Relaxed surfaces of InTaO3 (C2/m)

Miller indices refer to the conventional cell with roughly a = 9.7 Å, b = 8.3 Å, c = 8.0 Å, beta = 99.3°. A slab's termination, or an adsorbate's site, needn't be the most stable one. Unless it was free, the lattice is the bulk crystal's, which may come from another functional.

A (001) slab (16 In, 48 O and 16 Ta atoms), relaxed in r2SCAN+rVV10 with the first 36 atoms held:
80
Lattice="8.2898 0 0 0 9.5643 0 0 0 31.3764" pbc="T T F"
O 0 2.855 11.986
O 4.145 7.638 11.986
O 2.826 2.813 12.341
O 5.464 2.813 12.341
O 1.319 7.595 12.341
O 6.971 7.595 12.341
Ta 4.145 1.553 13.146
Ta 0 6.335 13.146
O 2.712 0.24 13.303
O 5.578 0.24 13.303
O 1.433 5.022 13.303
O 6.857 5.022 13.303
In 0 1.451 13.766
In 4.145 6.233 13.766
O 4.145 2.277 14.853
O 0 7.059 14.853
In 2.271 3.374 15.688
In 6.019 3.374 15.688
In 1.874 8.157 15.688
In 6.416 8.157 15.688
O 4.145 4.472 16.524
O 0 9.254 16.524
In 4.145 0.516 17.611
In 0 5.298 17.611
O 1.433 1.726 18.074
O 6.857 1.726 18.074
O 2.712 6.509 18.074
O 5.578 6.509 18.074
Ta 0 0.414 18.231
Ta 4.145 5.196 18.231
O 2.826 3.936 19.036
O 5.464 3.936 19.036
O 1.319 8.718 19.036
O 6.971 8.718 19.036
O 0 3.893 19.391
O 4.145 8.676 19.391
In 2.485 4.051 7.731
In 1.66 8.833 7.731
O 0.267 0.984 8.319
O 3.878 5.766 8.319
In 4.731 1.923 9.395
In 7.704 6.705 9.395
O 6.83 3.025 9.848
O 1.401 3.194 9.811
O 5.605 7.807 9.848
O 2.744 7.977 9.811
Ta 0.055 1.741 9.937
Ta 4.09 6.523 9.937
O 6.927 0.514 10.702
O 5.508 5.296 10.702
O 1.291 0.556 10.889
O 2.854 5.338 10.889
O 4.166 0.535 11.15
O 8.268 5.317 11.15
Ta 1.671 4.066 11.586
Ta 6.628 4.063 11.564
Ta 2.474 8.848 11.586
Ta 5.806 8.845 11.564
Ta 1.661 2.686 19.812
Ta 6.619 2.683 19.79
Ta 2.484 7.468 19.812
Ta 5.816 7.465 19.79
O 0.021 1.432 20.226
O 4.123 6.214 20.226
O 5.436 1.411 20.488
O 6.999 6.193 20.488
O 2.782 1.453 20.675
O 1.363 6.235 20.675
Ta 4.2 0.226 21.44
Ta 8.235 5.008 21.44
O 1.46 3.724 21.528
O 2.685 8.506 21.528
O 6.889 3.555 21.566
O 5.546 8.337 21.566
In 0.586 0.043 21.982
In 3.559 4.826 21.982
O 4.412 0.982 23.057
O 8.023 5.765 23.057
In 5.805 2.698 23.646
In 6.63 7.48 23.646

A (001) slab (8 In, 24 O and 8 Ta atoms), relaxed in r2SCAN+rVV10 with the first 15 atoms held:
40
Lattice="6.3285 0 0 -0.8989 6.2643 0 0 0 30.5409" pbc="T T F"
O 4.171 1.87 11.986
O -0.275 3.978 12.341
O 1.453 5.971 12.341
Ta 1.541 4.149 13.146
O 1.595 2.207 13.303
O 3.472 4.372 13.303
In 5.232 0.95 13.766
O 0.994 4.623 14.853
In 2.291 0.494 15.688
In 5.266 3.926 15.688
O -0.665 6.061 16.524
In 2.325 3.47 17.611
O 4.085 0.048 18.074
O 5.962 2.214 18.074
Ta 6.016 0.271 18.231
In 1.635 0.919 7.972
In 4.752 4.515 7.972
O 5.544 0.68 8.306
In 1.701 4.011 8.957
O 3.042 0.975 9.832
O 4.896 3.115 9.832
Ta 5.003 1.149 9.982
O 0.491 1.345 10.74
O 4.168 5.587 10.74
O 2.318 3.476 11.1
Ta 2.16 1.399 11.615
Ta 4.352 3.927 11.615
O 1.504 0.447 18.966
O 5.201 4.712 18.966
O 3.366 2.567 19.23
Ta 3.179 0.53 19.843
Ta 5.356 3.042 19.843
O 5.215 0.965 20.218
O 0.731 3.141 20.536
O 2.424 5.094 20.536
O 2.557 1.356 21.469
Ta 2.47 3.344 21.512
O 4.45 3.541 21.469
In -0.724 6.113 21.932
O 1.95 3.795 23.101
